Relaxed structures from a DFT study of the aqueous oxidation of the Ge-Si bond of Ge(SiH3)F2-SiH3 (a cluster model of SiGe) by peracetic acid; 3 further explicit waters, multistep oxidation

They can include metastable forms and fragments. Learned potentials proposed many of the starting structures.

The reactants' complex (2 C, 2 F, 1 Ge, 16 H, 6 O and 2 Si atoms, singlet), relaxed in B3LYP-D4 in a continuum of water:
29
pbc="F F F"
F 1.858 2.215 3.23
Ge 1.154 1.521 1.707
F -0.021 0.418 2.544
Si -0.132 3.299 0.723
Si 2.923 0.131 0.84
O -0.266 0.346 -0.287
O 0.13 0.236 -1.65
C 0.536 -1.018 -1.97
C 1.056 -1.056 -3.372
O 0.499 -1.949 -1.193
O -0.438 -2.175 1.489
O -2.819 0.207 -0.362
O -3.149 -1.959 1.208
H 0.272 3.425 -0.696
H 0.155 4.556 1.456
H -1.563 2.94 0.845
H 2.901 0.191 -0.638
H 2.689 -1.249 1.324
H 4.204 0.664 1.363
H -0.123 -2.016 0.574
H 2.156 -1.02 -3.319
H 0.76 -2.006 -3.837
H 0.7 -0.203 -3.964
H -2.179 -2.134 1.327
H -0.269 -1.329 1.943
H -3.204 0.977 0.085
H -1.293 0.303 -0.331
H -3.497 -2.739 0.75
H -3.04 -0.577 0.211

The products' complex (2 C, 2 F, 1 Ge, 16 H, 6 O and 2 Si atoms, singlet), relaxed in B3LYP-D4 in a continuum of water:
29
pbc="F F F"
F 0.092 -1.765 -2.808
Ge -0.067 -1.885 -0.981
F -0.418 -3.632 -1.067
Si 2.132 -1.081 -0.498
Si -3.001 -1.092 -0.039
O -1.623 -1 -0.96
O 0.051 1.299 0.552
C 0.712 2.245 0.123
C 1.806 2.914 0.899
O 0.529 2.723 -1.091
O -1.326 1.396 -2.373
O -0.506 -2.294 1.179
O 0.024 -0.24 2.765
H 2.306 0.168 -1.268
H 3.03 -2.143 -1.01
H 2.31 -0.882 0.952
H -2.817 -0.443 1.279
H -4.037 -0.355 -0.801
H -3.427 -2.498 0.145
H -1.449 0.528 -1.925
H 1.714 2.685 1.968
H 1.799 4 0.729
H 2.77 2.524 0.531
H -0.187 2.195 -1.585
H -1.067 1.179 -3.282
H -0.277 -1.565 1.832
H -0.095 -3.108 1.512
H 0.124 0.431 2.044
H 0.899 -0.302 3.178

An intermediate (2 C, 2 F, 1 Ge, 16 H, 6 O and 2 Si atoms, singlet), relaxed in B3LYP-D4 in a continuum of water:
29
pbc="F F F"
F 2.402 1.544 0.983
Ge 2.669 0.379 -0.523
F 2.751 -1.159 0.587
Si 5.125 0.718 -0.516
Si -0.102 0.496 -1.525
O -1.815 0.776 -1.818
O -2.493 -0.481 -2.011
C -3.241 -0.843 -0.945
C -3.986 -2.111 -1.23
O -3.293 -0.207 0.088
O 0.312 1.022 2.379
O 0.612 -1.497 2.175
O -1.88 1.818 1.337
H 5.815 -0.277 -1.387
H 5.486 2.072 -1.031
H 5.698 0.591 0.855
H 0.185 1.923 -1.29
H -0.149 -0.438 -0.385
H 0.402 -0.091 -2.78
H -0.107 -1.903 1.664
H -3.687 -2.56 -2.184
H -3.808 -2.812 -0.402
H -5.062 -1.874 -1.253
H 1.101 1.333 1.838
H -0.557 1.343 1.923
H 0.352 -0.012 2.328
H -1.774 2.599 0.771
H -2.347 1.149 0.785
H 1.391 -1.495 1.57

An intermediate (2 C, 2 F, 1 Ge, 16 H, 6 O and 2 Si atoms, singlet), relaxed in B3LYP-D4 in a continuum of water:
29
pbc="F F F"
F 2.414 1.553 0.924
Ge 2.752 0.382 -0.576
F 2.815 -1.154 0.552
Si 5.215 0.749 -0.439
Si -0.191 0.5 -1.57
O -1.9 0.779 -1.79
O -2.579 -0.479 -1.98
C -3.303 -0.851 -0.898
C -4.058 -2.112 -1.181
O -3.326 -0.224 0.141
O 0.347 0.997 2.324
O 0.65 -1.519 2.083
O -1.878 1.803 1.36
H 5.964 -0.235 -1.275
H 5.597 2.106 -0.93
H 5.726 0.623 0.957
H 0.156 1.91 -1.319
H -0.136 -0.439 -0.437
H 0.307 -0.069 -2.837
H -0.055 -1.907 1.541
H -3.776 -2.555 -2.144
H -3.87 -2.821 -0.362
H -5.132 -1.869 -1.186
H 1.124 1.317 1.77
H -0.534 1.323 1.897
H 0.387 -0.036 2.259
H -1.798 2.59 0.799
H -2.363 1.137 0.82
H 1.445 -1.5 1.497

An intermediate (2 C, 2 F, 1 Ge, 16 H, 6 O and 2 Si atoms, singlet), relaxed in B3LYP-D4 in a continuum of water:
29
pbc="F F F"
F 2.739 -0.512 2.912
Ge 1.442 -0.121 1.608
F 1.038 -1.904 1.52
Si 2.978 0.484 -0.134
Si -0.013 1.118 3.064
O -0.16 -0.123 0.1
O -0.48 1.251 -0.137
C -1.781 1.466 -0.394
C -2.062 2.933 -0.522
O -2.608 0.577 -0.493
O -2.488 -1.623 -2.277
O 1.248 -3.386 -0.784
O 0.078 -1.424 -1.999
H 4.271 0.916 0.448
H 2.4 1.576 -0.952
H 3.184 -0.719 -0.979
H -1.431 0.897 2.695
H 0.226 0.673 4.459
H 0.322 2.559 2.943
H 0.007 -0.795 -1.144
H -2.667 3.102 -1.425
H -1.141 3.527 -0.559
H -2.659 3.239 0.352
H -0.893 -1.643 -2.201
H -2.648 -0.925 -1.606
H 1.274 -2.945 0.092
H 2.177 -3.51 -1.037
H -2.889 -2.427 -1.911
H 0.537 -2.26 -1.64

A reactant or product on its own (2 F, 1 Ge, 6 H, 1 O and 2 Si atoms, singlet), relaxed in B3LYP-D4 in a continuum of water:
12
pbc="F F F"
F 1.225 -1.752 0.346
Ge 0.774 -0.119 -0.193
F 2.02 0.814 0.664
Si 0.756 0.197 -2.57
O -0.714 0.238 0.681
Si -1.416 0.012 2.166
H -0.292 -0.711 -3.08
H 2.112 -0.165 -3.03
H 0.435 1.624 -2.772
H -0.468 0.377 3.246
H -1.822 -1.405 2.324
H -2.609 0.888 2.218
